Relaxed structures from a DFT study of a vacancy of O next to a vacancy of Zr in ZrO2 (P21/c); on the O site with 3 Zr at a mean 2.09 Å

They can include metastable forms, forms that only their symmetry keeps from distorting, and reference structures, such as a clean host or a free molecule. Many lattices were held, and may come from another functional. Learned potentials proposed many of the starting structures, and made any amorphous part.

A supercell with the defect (95 O and 47 Zr atoms, charge -3, net moment 1 μB), relaxed in HSE06:
142
Lattice="-4.2917 -10.4497 -5.2508 4.2917 -10.4497 5.2508 -11.1685 5.2249 5.2802" pbc="T T T"
Zr -3.4 -10.258 -3.729
O -4.957 -9.112 -2.745
O -4.492 -11.768 -2.482
O -4.467 -6.587 -2.502
O -2.592 -14.745 -1.849
O -7.766 -9.544 -1.816
O -2.6 -9.546 -1.844
Zr -6.062 -10.687 -1.53
Zr -5.976 -5.35 -1.497
Zr -3.818 -13.27 -1.103
Zr -3.819 -8.068 -1.101
Zr -8.927 -8.045 -1.091
O -2.101 -17.373 -0.788
O -7.266 -12.163 -0.771
O -2.104 -12.148 -0.766
O -12.383 -6.957 -0.787
O -7.233 -6.922 -0.774
O -2.118 -6.898 -0.781
O -0.21 -14.399 -0.175
O -0.231 -19.635 -0.116
O -5.387 -14.382 -0.118
O -10.51 -9.177 -0.119
O -5.378 -9.189 -0.123
O -0.224 -9.21 -0.122
O -10.561 -3.956 -0.111
O -0.211 -3.983 -0.144
O -4.941 -11.722 0.136
O -10.066 -6.482 0.137
O -4.871 -6.538 0.122
O -5.599 -4.079 0.052
O -3.043 -13.976 0.78
O -3.023 -8.777 0.772
O -8.193 -8.724 0.816
O -2.969 -3.69 0.845
O -13.36 -3.511 0.819
O -8.264 -3.472 0.836
Zr -1.489 -2.426 0.973
Zr -1.355 -18.063 1.117
Zr -1.296 -12.853 1.15
Zr -6.49 -12.845 1.113
Zr -11.632 -7.617 1.105
Zr -6.475 -7.598 1.096
Zr -1.345 -7.604 1.118
Zr -11.659 -2.39 1.127
Zr -6.437 -2.417 1.067
Zr 0.871 -15.464 1.491
Zr -4.216 -15.445 1.536
Zr 0.874 -10.272 1.547
Zr -9.396 -10.225 1.536
Zr -4.232 -10.239 1.544
Zr -9.391 -4.991 1.543
Zr -4.261 -4.974 1.501
Zr 0.894 -4.981 1.531
Zr -4.272 0.224 1.512
O -2.551 -16.6 1.847
O -2.569 -0.907 1.841
O -2.64 -11.442 1.874
O -7.695 -11.346 1.85
O -2.556 -6.195 1.893
O -12.824 -6.13 1.858
O -7.685 -6.115 1.854
O -7.702 -0.903 1.867
O -0.688 -14.457 2.401
O -5.812 -14.34 2.511
O -10.951 -9.103 2.5
O -5.813 -9.119 2.51
O -0.664 -9.05 2.509
O -10.962 -3.885 2.528
O -0.635 -3.887 2.514
O -5.814 1.343 2.504
O -0.294 -11.656 2.593
O -5.813 -3.872 2.587
O -5.353 -17.025 2.759
O -10.509 -11.779 2.782
O -5.388 -11.804 2.773
O -10.501 -6.578 2.758
O -5.373 -6.59 2.765
O -0.183 -6.538 2.755
O -10.506 -1.363 2.776
O -5.354 -1.346 2.79
O -8.632 -14.787 3.45
O -3.483 -14.775 3.431
O -8.637 -9.564 3.445
O -3.467 -9.546 3.42
O 1.666 -9.544 3.411
O -8.636 0.898 3.438
O -8.639 -4.356 3.461
O -3.492 -4.336 3.46
Zr -6.913 -15.899 3.736
Zr -12.078 -10.667 3.744
Zr -6.924 -10.669 3.747
Zr -1.728 -10.728 3.733
Zr -6.905 -5.453 3.747
Zr -1.774 -5.431 3.723
Zr -12.018 -0.263 3.746
Zr -6.922 -0.229 3.729
Zr -12.075 -5.462 3.752
Zr 0.475 -8.054 4.137
Zr -9.84 -13.296 4.18
Zr -4.677 -13.288 4.173
Zr -9.828 -8.05 4.166
Zr -4.662 -8.07 4.155
Zr -9.818 -2.861 4.2
Zr -4.687 -2.842 4.174
Zr -9.842 2.409 4.186
O 2.341 -12.163 4.432
O -8.133 -12.161 4.488
O -3.006 -12.172 4.472
O -8.099 -6.972 4.471
O -2.975 -6.926 4.49
O -8.117 -1.72 4.481
O -6.233 -9.178 5.141
O -1.09 -9.107 5.111
O -6.251 -3.961 5.169
O -10.947 -11.726 5.4
O -5.812 -11.71 5.4
O -10.908 -6.523 5.356
O -5.784 -6.491 5.392
O -0.635 -6.463 5.377
O -10.93 -1.293 5.418
O -5.796 -1.268 5.406
O -10.823 3.951 5.409
O -0.788 -11.576 5.453
O 1.245 -8.737 6.036
O -9.072 -8.732 6.11
O -3.905 -8.732 6.059
O -9.07 -3.484 6.077
O -3.916 -3.503 6.077
O -9.043 1.707 6.056
Zr -7.363 -7.613 6.383
Zr -2.184 -7.608 6.35
Zr -7.365 -2.39 6.383
Zr -5.082 -10.231 6.799
Zr -5.114 -5.004 6.801
O -8.553 -11.332 7.134
O -8.513 -6.076 7.06
O -3.392 -6.113 7.099
O -8.55 -0.887 7.113
O -6.682 -9.114 7.778
O -6.64 -3.849 7.774
O -6.2 -6.572 8.006
Zr -7.799 -5.478 9.015
